Relaxed structures from a DFT study of the etch step CCl4(g) → CCl3 (on 2 Ru) + Cl (on 3 Ru), where the CCl3 is held only through its Cl, with no bond from its C to the surface (CCl4 breaking its C-Cl bond) on bare Ru(0001)

They can include metastable forms and reference structures, such as a clean host or a free molecule. Learned potentials proposed many of the starting structures, and made any amorphous part.

A slab (CCl4Ru64), relaxed in r2SCAN+rVV10 with the first 32 atoms held:
69
Lattice="10.788 0 0 -5.394 9.3427 0 0 0 25" pbc="T T F"
Ru 0 1.557 6
Ru 2.697 1.557 6
Ru 5.394 1.557 6
Ru 8.091 1.557 6
Ru -1.348 3.893 6
Ru 1.349 3.893 6
Ru 4.046 3.893 6
Ru 6.743 3.893 6
Ru -2.697 6.229 6
Ru 0 6.229 6
Ru 2.697 6.229 6
Ru 5.394 6.229 6
Ru -4.045 8.564 6
Ru -1.348 8.564 6
Ru 1.349 8.564 6
Ru 4.046 8.564 6
Ru 1.349 0.779 8.126
Ru 4.045 0.779 8.126
Ru 6.743 0.779 8.126
Ru 9.44 0.779 8.126
Ru 0 3.114 8.126
Ru 2.697 3.114 8.126
Ru 5.394 3.114 8.126
Ru 8.091 3.114 8.126
Ru -1.348 5.45 8.126
Ru 1.349 5.45 8.126
Ru 4.046 5.45 8.126
Ru 6.743 5.45 8.126
Ru -2.697 7.786 8.126
Ru 0 7.786 8.126
Ru 2.697 7.786 8.126
Ru 5.394 7.786 8.126
Ru -0.009 1.562 10.248
Ru 5.399 1.563 10.248
Ru 1.351 3.89 10.25
Ru 4.04 3.891 10.249
Ru -2.699 6.221 10.248
Ru -0.002 6.235 10.25
Ru 2.695 6.23 10.248
Ru 5.392 6.234 10.249
Ru 1.342 8.563 10.25
Ru 4.048 8.564 10.25
Ru 2.695 1.559 10.261
Ru 8.089 1.552 10.261
Ru -1.344 3.897 10.261
Ru 6.734 3.898 10.261
Ru -4.049 8.565 10.261
Ru -1.349 8.564 10.261
Ru 1.317 0.798 12.335
Ru 4.068 0.797 12.334
Ru 6.765 0.784 12.297
Ru 9.409 0.784 12.296
Ru -0.017 3.138 12.296
Ru 5.409 3.136 12.297
Ru 8.087 3.115 12.305
Ru 2.693 3.161 12.291
Ru -1.341 5.429 12.297
Ru 6.729 5.428 12.296
Ru 1.347 5.453 12.302
Ru 4.04 5.454 12.301
Ru -2.701 7.756 12.335
Ru 0.036 7.764 12.291
Ru 2.694 7.784 12.302
Ru 5.352 7.763 12.291
Cl 1.184 0.873 14.727
Cl 4.203 0.879 14.723
Cl -2.7 7.601 14.723
C 2.692 0.005 15.423
Cl 2.694 0.003 17.149
